Relaxed surfaces of SiS2 (P21/c)

Miller indices refer to the conventional cell with roughly a = 6.2 Å, b = 7.8 Å, c = 5.8 Å, beta = 103.8°. A slab's termination, or an adsorbate's site, needn't be the most stable one. Unless it was free, the lattice is the bulk crystal's, which may come from another functional.

A (100) slab (24 S and 12 Si atoms), relaxed in r2SCAN+rVV10 with the first 12 atoms held:
36
Lattice="5.8432 0 0 0 7.8156 0 0 0 28.7781" pbc="T T F"
S 0.406 1.103 12.873
S 3.327 2.804 12.873
S 0.247 4.74 13.014
S 3.169 6.984 13.014
Si 2.396 1.057 13.654
Si 5.317 2.851 13.654
Si 0.482 4.965 15.124
Si 3.403 6.759 15.124
S 2.63 0.832 15.764
S 5.552 3.076 15.764
S 2.471 5.011 15.905
S 5.393 6.712 15.905
S 1.902 1.114 6.831
S 4.824 2.794 6.831
S 1.733 4.744 6.993
S 4.654 6.979 6.993
Si 3.886 1.056 7.624
Si 0.965 2.852 7.624
Si 1.956 4.966 9.103
Si 4.878 6.758 9.103
S 4.108 0.835 9.736
S 1.186 3.073 9.736
S 3.944 5.014 9.888
S 1.022 6.709 9.888
S 4.777 1.106 18.89
S 1.855 2.802 18.89
S 4.612 4.743 19.042
S 1.691 6.98 19.042
Si 0.921 1.058 19.675
Si 3.843 2.85 19.675
Si 4.834 4.964 21.154
Si 1.913 6.76 21.154
S 1.145 0.836 21.785
S 4.066 3.071 21.785
S 0.975 5.022 21.947
S 3.897 6.702 21.947
